Relaxed structures: Nb6PtAl

In Nb6PtAl, one Al atom in 4 was replaced by Si, Zn or Ga. All runs used one cell of 32 atoms, in which the atoms and the lattice relaxed.

Nb6PtAl (Pm-3), relaxed in GAM (VASP):
{"group": "Pm-3", "cell": {"a": 5.189}, "sites": [["Al", "1b", 0.5, 0.5, 0.5], ["Nb", "6g", 0, 0.2485, 0.5], ["Pt", "1a", 0, 0, 0]]}

Nb6PtAl (Pm-3), relaxed in r2SCAN+SOC (our DFT code):
{"group": "Pm-3", "cell": {"a": 5.175}, "sites": [["Al", "1b", 0.5, 0.5, 0.5], ["Nb", "6g", 0, 0.2479, 0.5], ["Pt", "1a", 0, 0, 0]]}

Nb6PtAl (Pm-3), relaxed in HSE06 (our DFT code):
{"group": "Pm-3", "cell": {"a": 5.157}, "sites": [["Al", "1b", 0.5, 0.5, 0.5], ["Nb", "6g", 0, 0.2485, 0.5], ["Pt", "1a", 0, 0, 0]]}

Nb6PtAl (Pm-3), relaxed in HSEsol (our DFT code):
{"group": "Pm-3", "cell": {"a": 5.124}, "sites": [["Al", "1b", 0.5, 0.5, 0.5], ["Nb", "6g", 0, 0.2481, 0.5], ["Pt", "1a", 0, 0, 0]]}

Si substituting for Al in Nb6PtAl (Pm-3), 1 in 4, relaxed in r2SCAN (our DFT code):
{"group": "Im-3", "cell": {"a": 10.334}, "sites": [["Al", "6b", 0, 0, 0.5], ["Nb", "24g", 0, 0.2429, 0.1259], ["Nb", "24g", 0, 0.2518, 0.3745], ["Pt", "8c", 0.25, 0.25, 0.25], ["Si", "2a", 0, 0, 0]]}

Si substituting for Al in Nb6PtAl (Pm-3), 1 in 4, relaxed in PBEsol (our DFT code):
{"group": "Im-3", "cell": {"a": 10.256}, "sites": [["Al", "6b", 0, 0, 0.5], ["Nb", "24g", 0, 0.2438, 0.1259], ["Nb", "24g", 0, 0.2519, 0.3743], ["Pt", "8c", 0.25, 0.25, 0.25], ["Si", "2a", 0, 0, 0]]}

Si substituting for Al in Nb6PtAl (Pm-3), 1 in 4, relaxed in GAM (VASP):
{"group": "Im-3", "cell": {"a": 10.351}, "sites": [["Al", "6b", 0, 0, 0.5], ["Nb", "24g", 0, 0.2425, 0.1253], ["Nb", "24g", 0, 0.2519, 0.3747], ["Pt", "8c", 0.25, 0.25, 0.25], ["Si", "2a", 0, 0, 0]]}

Si substituting for Al in Nb6PtAl (Pm-3), 1 in 4, relaxed in r2SCAN+SOC (our DFT code):
{"group": "Im-3", "cell": {"a": 10.333}, "sites": [["Al", "6b", 0, 0, 0.5], ["Nb", "24g", 0, 0.2436, 0.1258], ["Nb", "24g", 0, 0.2516, 0.3745], ["Pt", "8c", 0.25, 0.25, 0.25], ["Si", "2a", 0, 0, 0]]}

Si substituting for Al in Nb6PtAl (Pm-3), 1 in 4, relaxed in HSE06 (our DFT code):
{"group": "Im-3", "cell": {"a": 10.3}, "sites": [["Al", "6b", 0, 0, 0.5], ["Nb", "24g", 0, 0.2408, 0.1266], ["Nb", "24g", 0, 0.2521, 0.3746], ["Pt", "8c", 0.25, 0.25, 0.25], ["Si", "2a", 0, 0, 0]]}

Zn substituting for Al in Nb6PtAl (Pm-3), 1 in 4, relaxed in r2SCAN (our DFT code):
{"group": "Im-3", "cell": {"a": 10.345}, "sites": [["Al", "6b", 0, 0, 0.5], ["Nb", "24g", 0, 0.2492, 0.3727], ["Nb", "24g", 0, 0.2532, 0.1256], ["Pt", "8c", 0.25, 0.25, 0.25], ["Zn", "2a", 0, 0, 0]]}

Zn substituting for Al in Nb6PtAl (Pm-3), 1 in 4, relaxed in PBEsol (our DFT code):
{"group": "Im-3", "cell": {"a": 10.264}, "sites": [["Al", "6b", 0, 0, 0.5], ["Nb", "24g", 0, 0.2497, 0.3727], ["Nb", "24g", 0, 0.2518, 0.1259], ["Pt", "8c", 0.25, 0.25, 0.25], ["Zn", "2a", 0, 0, 0]]}

Zn substituting for Al in Nb6PtAl (Pm-3), 1 in 4, relaxed in GAM (VASP):
{"group": "Im-3", "cell": {"a": 10.377}, "sites": [["Al", "6b", 0, 0, 0.5], ["Nb", "24g", 0, 0.2493, 0.3734], ["Nb", "24g", 0, 0.2528, 0.1255], ["Pt", "8c", 0.25, 0.25, 0.25], ["Zn", "2a", 0, 0, 0]]}

Zn substituting for Al in Nb6PtAl (Pm-3), 1 in 4, relaxed in r2SCAN+SOC (our DFT code):
{"group": "Im-3", "cell": {"a": 10.344}, "sites": [["Al", "6b", 0, 0, 0.5], ["Nb", "24g", 0, 0.2494, 0.3728], ["Nb", "24g", 0, 0.2527, 0.1256], ["Pt", "8c", 0.25, 0.25, 0.25], ["Zn", "2a", 0, 0, 0]]}

Zn substituting for Al in Nb6PtAl (Pm-3), 1 in 4, relaxed in HSE06 (our DFT code):
{"group": "Im-3", "cell": {"a": 10.31}, "sites": [["Al", "6b", 0, 0, 0.5], ["Nb", "24g", 0, 0.2481, 0.3724], ["Nb", "24g", 0, 0.2557, 0.1255], ["Pt", "8c", 0.25, 0.25, 0.25], ["Zn", "2a", 0, 0, 0]]}

Ga substituting for Al in Nb6PtAl (Pm-3), 1 in 4, relaxed in r2SCAN (our DFT code):
{"group": "Im-3", "cell": {"a": 10.346}, "sites": [["Al", "6b", 0, 0, 0.5], ["Ga", "2a", 0, 0, 0], ["Nb", "24g", 0, 0.2503, 0.3734], ["Nb", "24g", 0, 0.2505, 0.126], ["Pt", "8c", 0.25, 0.25, 0.25]]}

Ga substituting for Al in Nb6PtAl (Pm-3), 1 in 4, relaxed in PBEsol (our DFT code):
{"group": "Im-3", "cell": {"a": 10.266}, "sites": [["Al", "6b", 0, 0, 0.5], ["Ga", "2a", 0, 0, 0], ["Nb", "24g", 0, 0.2499, 0.1262], ["Nb", "24g", 0, 0.2505, 0.3734], ["Pt", "8c", 0.25, 0.25, 0.25]]}

Ga substituting for Al in Nb6PtAl (Pm-3), 1 in 4, relaxed in GAM (VASP):
{"group": "Im-3", "cell": {"a": 10.375}, "sites": [["Al", "6b", 0, 0, 0.5], ["Ga", "2a", 0, 0, 0], ["Nb", "24g", 0, 0.2502, 0.1258], ["Nb", "24g", 0, 0.2503, 0.374], ["Pt", "8c", 0.25, 0.25, 0.25]]}

Ga substituting for Al in Nb6PtAl (Pm-3), 1 in 4, relaxed in r2SCAN+SOC (our DFT code):
{"group": "Im-3", "cell": {"a": 10.345}, "sites": [["Al", "6b", 0, 0, 0.5], ["Ga", "2a", 0, 0, 0], ["Nb", "24g", 0, 0.2503, 0.3735], ["Nb", "24g", 0, 0.2505, 0.1259], ["Pt", "8c", 0.25, 0.25, 0.25]]}

Ga substituting for Al in Nb6PtAl (Pm-3), 1 in 4, relaxed in HSE06 (our DFT code):
{"group": "Im-3", "cell": {"a": 10.308}, "sites": [["Al", "6b", 0, 0, 0.5], ["Ga", "2a", 0, 0, 0], ["Nb", "24g", 0, 0.2496, 0.3734], ["Nb", "24g", 0, 0.2531, 0.1254], ["Pt", "8c", 0.25, 0.25, 0.25]]}

Ga substituting for Al in Nb6PtAl (Pm-3), 1 in 4, relaxed in HSEsol (our DFT code):
{"group": "Im-3", "cell": {"a": 10.242}, "sites": [["Al", "6b", 0, 0, 0.5], ["Ga", "2a", 0, 0, 0], ["Nb", "24g", 0, 0.2499, 0.3731], ["Nb", "24g", 0, 0.2523, 0.1257], ["Pt", "8c", 0.25, 0.25, 0.25]]}
